Relaxed crystal structures

RaHfS3 (Pm-3m), relaxed in r2SCAN+rVV10:
{"group": "Pm-3m", "cell": {"a": 5.003}, "sites": [["Ra", "1a", 0, 0, 0], ["Hf", "1b", 0.5, 0.5, 0.5], ["S", "3c", 0, 0.5, 0.5]]}

ScGaS3 (P-3m1), relaxed in r2SCAN+rVV10:
{"group": "P-3m1", "cell": {"a": 3.706, "c": 18.199}, "sites": [["S", "2d", "1/3", "2/3", 0.0844], ["Sc", "2c", 0, 0, 0.1519], ["S", "2d", "2/3", "1/3", 0.2393], ["Ga", "2d", "2/3", "1/3", 0.3591], ["S", "2d", "1/3", "2/3", 0.4128]]}

ZnSnS3 (Cmc21), relaxed in r2SCAN+rVV10:
{"group": "Cmc2_1", "cell": {"a": 3.831, "b": 18.392, "c": 6.14}, "sites": [["Sn", "4a", 0, 0.338, 0.24], ["Zn", "4a", 0, 0.8878, 0.8024], ["S", "4a", 0, 0.7738, 1.0029], ["S", "4a", 0, 0.8989, 0.4339], ["S", "4a", 0, 0.435, 0.9583]]}

GaAlS3 (Cmc21), relaxed in r2SCAN+rVV10:
{"group": "Cmc2_1", "cell": {"a": 3.599, "b": 18.501, "c": 5.874}, "sites": [["Al", "4a", 0, 0.3294, 0.25], ["Ga", "4a", 0, 0.8819, 0.8099], ["S", "4a", 0, 0.7737, 0.0127], ["S", "4a", 0, 0.8888, 0.4332], ["S", "4a", 0, 0.4323, 0.9824]]}

InAlS3 (Pnnm), relaxed in r2SCAN+rVV10:
{"group": "Pnnm", "cell": {"a": 19.319, "b": 6.143, "c": 3.761}, "sites": [["In", "4g", 0.3338, 0.0593, 0], ["Al", "4g", 0.1156, 0.1193, 0], ["S", "4g", 0.2197, 0.2999, 0], ["S", "4g", 0.1052, 0.7591, 0], ["S", "4g", 0.4343, 0.7587, 0]]}

InAlS3 (Pnma), relaxed in r2SCAN+rVV10:
{"group": "Pnma", "cell": {"a": 19.753, "b": 3.76, "c": 6.148}, "sites": [["In", "4c", 0.3312, 0.25, 0.4242], ["Al", "4c", 0.3823, 0.75, -0.0182], ["S", "4c", 0.2799, 0.75, 0.1616], ["S", "4c", 0.3921, 0.75, 0.6218], ["S", "4c", 0.4296, 0.25, 0.1258]]}
